Relaxed surfaces of LaCoSi2 (Cmcm)

Miller indices refer to the conventional cell with roughly a = 4.2 Å, b = 16.6 Å, c = 4.1 Å. A slab's termination, or an adsorbate's site, needn't be the most stable one. Unless it was free, the lattice is the bulk crystal's, which may come from another functional.

A (110) slab with H added as an adsorbate (8 Co, 1 H, 8 La and 16 Si atoms), relaxed in RPBE with the first 16 atoms held:
33
Lattice="8.267 0 0 0.0006 8.6141 0 0 0 23.0083" pbc="T T F"
La 1.033 1.885 6.737
La 5.167 1.885 6.737
Si 3.1 4.122 7.27
Si 7.234 4.122 7.27
Co 1.033 5.115 7.576
Co 5.167 5.115 7.576
Si 1.033 7.427 7.784
Si 5.167 7.427 7.784
Si 3.099 0.137 8.31
Si 7.233 0.137 8.31
Co 3.099 2.372 8.884
Co 7.233 2.372 8.884
Si 1.033 3.521 9.333
Si 5.166 3.521 9.333
La 3.099 5.859 9.815
La 7.233 5.859 9.815
La 1.031 0.638 10.662
La 5.171 0.647 10.671
Si 3.093 2.979 11.173
Si 7.248 2.979 11.183
Co 1.046 4.147 11.619
Co 5.149 4.121 11.646
Si 1.039 6.392 12.189
Si 5.159 6.383 12.182
Si 3.099 7.74 12.713
Si 7.228 7.693 12.713
Co 3.108 1.426 13.002
Co 7.249 1.363 12.959
Si 1.002 2.385 13.177
Si 5.234 2.377 13.194
La 3.097 4.639 13.75
La 7.241 4.651 13.756
H 3.729 2.252 14.231

A (110) slab with H added as an adsorbate (8 Co, 1 H, 8 La and 16 Si atoms), relaxed in RPBE with the first 16 atoms held:
33
Lattice="8.267 0 0 0.0006 8.6141 0 0 0 23.0083" pbc="T T F"
La 1.033 1.885 6.737
La 5.167 1.885 6.737
Si 3.1 4.122 7.27
Si 7.234 4.122 7.27
Co 1.033 5.115 7.576
Co 5.167 5.115 7.576
Si 1.033 7.427 7.784
Si 5.167 7.427 7.784
Si 3.099 0.137 8.31
Si 7.233 0.137 8.31
Co 3.099 2.372 8.884
Co 7.233 2.372 8.884
Si 1.033 3.521 9.333
Si 5.166 3.521 9.333
La 3.099 5.859 9.815
La 7.233 5.859 9.815
La 5.166 0.635 10.685
La 1.032 0.664 10.738
Si 3.115 2.998 11.156
Si 7.215 2.998 11.155
Co 1.031 4.1 11.644
Co 5.166 4.11 11.641
Si 1.034 6.354 12.202
Si 5.168 6.354 12.208
Si 3.115 7.691 12.695
Si 7.221 7.692 12.695
Co 3.085 1.401 12.905
Co 7.257 1.403 12.906
Si 5.17 2.343 13.245
Si 1.038 2.373 13.358
La 3.072 4.593 13.799
La 7.264 4.594 13.799
H 1.041 3.389 14.697

A (110) slab with H added as an adsorbate (8 Co, 1 H, 8 La and 16 Si atoms), relaxed in RPBE with the first 16 atoms held:
33
Lattice="8.267 0 0 0.0006 8.6141 0 0 0 23.0083" pbc="T T F"
La 1.033 1.885 6.737
La 5.167 1.885 6.737
Si 3.1 4.122 7.27
Si 7.234 4.122 7.27
Co 1.033 5.115 7.576
Co 5.167 5.115 7.576
Si 1.033 7.427 7.784
Si 5.167 7.427 7.784
Si 3.099 0.137 8.31
Si 7.233 0.137 8.31
Co 3.099 2.372 8.884
Co 7.233 2.372 8.884
Si 1.033 3.521 9.333
Si 5.166 3.521 9.333
La 3.099 5.859 9.815
La 7.233 5.859 9.815
La 1.027 0.625 10.662
La 5.18 0.649 10.698
Si 3.017 3.009 11.127
Si 7.208 2.994 11.198
Co 1 4.137 11.607
Co 5.081 4.031 11.679
Si 1.091 6.38 12.196
Si 5.215 6.299 12.265
Si 3.192 7.746 12.677
Si 7.293 7.683 12.669
Co 3.414 1.494 12.841
Co 7.488 1.375 12.922
Si 1.275 2.364 13.17
Si 5.487 2.383 13.308
La 3.107 4.658 13.94
La 7.502 4.651 13.957
H 1.178 4.778 15.253

A (110) slab with N added as an adsorbate (8 Co, 8 La, 1 N and 16 Si atoms), relaxed in RPBE with the first 16 atoms held:
33
Lattice="8.267 0 0 0.0006 8.6141 0 0 0 23.0083" pbc="T T F"
La 1.033 1.885 6.737
La 5.167 1.885 6.737
Si 3.1 4.122 7.27
Si 7.234 4.122 7.27
Co 1.033 5.115 7.576
Co 5.167 5.115 7.576
Si 1.033 7.427 7.784
Si 5.167 7.427 7.784
Si 3.099 0.137 8.31
Si 7.233 0.137 8.31
Co 3.099 2.372 8.884
Co 7.233 2.372 8.884
Si 1.033 3.521 9.333
Si 5.166 3.521 9.333
La 3.099 5.859 9.815
La 7.233 5.859 9.815
La 1.126 0.688 10.596
La 5.287 0.56 10.76
Si 3.023 2.991 11.131
Si 7.182 3.024 11.113
Co 5.038 3.962 11.69
Co 0.949 4.059 11.743
Si 4.986 6.2 12.161
Si 1.297 6.407 12.302
N 6.528 6.958 12.284
Si 3.233 7.759 12.697
Co 3.594 1.484 12.806
Si 7.778 8.025 12.83
Co 7.734 1.641 12.878
Si 1.532 2.301 13.277
Si 5.621 2.333 13.35
La 7.324 4.842 13.65
La 3.264 4.558 13.903

A (110) slab with N added as an adsorbate (8 Co, 8 La, 1 N and 16 Si atoms), relaxed in RPBE with the first 16 atoms held:
33
Lattice="8.267 0 0 0.0006 8.6141 0 0 0 23.0083" pbc="T T F"
La 1.033 1.885 6.737
La 5.167 1.885 6.737
Si 3.1 4.122 7.27
Si 7.234 4.122 7.27
Co 1.033 5.115 7.576
Co 5.167 5.115 7.576
Si 1.033 7.427 7.784
Si 5.167 7.427 7.784
Si 3.099 0.137 8.31
Si 7.233 0.137 8.31
Co 3.099 2.372 8.884
Co 7.233 2.372 8.884
Si 1.033 3.521 9.333
Si 5.166 3.521 9.333
La 3.099 5.859 9.815
La 7.233 5.859 9.815
La 5.174 0.629 10.672
La 1.026 0.672 10.764
Si 3.061 3.036 11.096
Si 7.161 3.003 11.188
Co 0.983 4.066 11.6
Co 5.101 4.089 11.639
Si 1.077 6.355 12.21
Si 5.203 6.338 12.253
Si 7.276 7.684 12.72
Si 3.182 7.756 12.702
Co 3.334 1.529 12.811
Co 7.47 1.385 12.858
Si 5.437 2.344 13.244
Si 1.209 2.189 13.59
La 3.144 4.562 13.958
La 7.45 4.564 13.993
N 1.182 3.591 14.628

A (110) slab with N added as an adsorbate (8 Co, 8 La, 1 N and 16 Si atoms), relaxed in RPBE with the first 16 atoms held:
33
Lattice="8.267 0 0 0.0006 8.6141 0 0 0 23.0083" pbc="T T F"
La 1.033 1.885 6.737
La 5.167 1.885 6.737
Si 3.1 4.122 7.27
Si 7.234 4.122 7.27
Co 1.033 5.115 7.576
Co 5.167 5.115 7.576
Si 1.033 7.427 7.784
Si 5.167 7.427 7.784
Si 3.099 0.137 8.31
Si 7.233 0.137 8.31
Co 3.099 2.372 8.884
Co 7.233 2.372 8.884
Si 1.033 3.521 9.333
Si 5.166 3.521 9.333
La 3.099 5.859 9.815
La 7.233 5.859 9.815
La 1.021 0.647 10.682
La 5.181 0.657 10.676
Si 3.036 3.013 11.111
Si 7.22 2.999 11.202
Co 5.105 4.067 11.627
Co 1.022 4.108 11.724
Si 1.072 6.429 12.108
Si 5.198 6.345 12.167
Si 3.168 7.743 12.692
Si 7.265 7.667 12.677
Co 3.377 1.46 12.806
Co 7.377 1.327 12.878
Si 1.205 2.165 13.311
Si 5.417 2.353 13.317
La 3.225 4.627 13.873
La 7.314 4.66 13.892
N 1.138 3.779 13.97

A (110) slab (8 Co, 8 La and 16 Si atoms), relaxed in RPBE with the first 16 atoms held:
32
Lattice="8.267 0 0 0.0006 8.6141 0 0 0 23.0083" pbc="T T F"
La 1.033 1.885 6.737
La 5.167 1.885 6.737
Si 3.1 4.122 7.27
Si 7.234 4.122 7.27
Co 1.033 5.115 7.576
Co 5.167 5.115 7.576
Si 1.033 7.427 7.784
Si 5.167 7.427 7.784
Si 3.099 0.137 8.31
Si 7.233 0.137 8.31
Co 3.099 2.372 8.884
Co 7.233 2.372 8.884
Si 1.033 3.521 9.333
Si 5.166 3.521 9.333
La 3.099 5.859 9.815
La 7.233 5.859 9.815
La 1.033 0.646 10.693
La 5.171 0.646 10.694
Si 3.1 2.988 11.173
Si 7.234 2.99 11.174
Co 1.035 4.134 11.626
Co 5.167 4.134 11.626
Si 1.034 6.371 12.206
Si 5.167 6.37 12.203
Si 3.101 7.696 12.714
Si 7.236 7.693 12.718
Co 3.103 1.393 12.936
Co 7.237 1.391 12.933
Si 1.036 2.383 13.239
Si 5.171 2.382 13.239
La 3.103 4.621 13.768
La 7.235 4.62 13.769
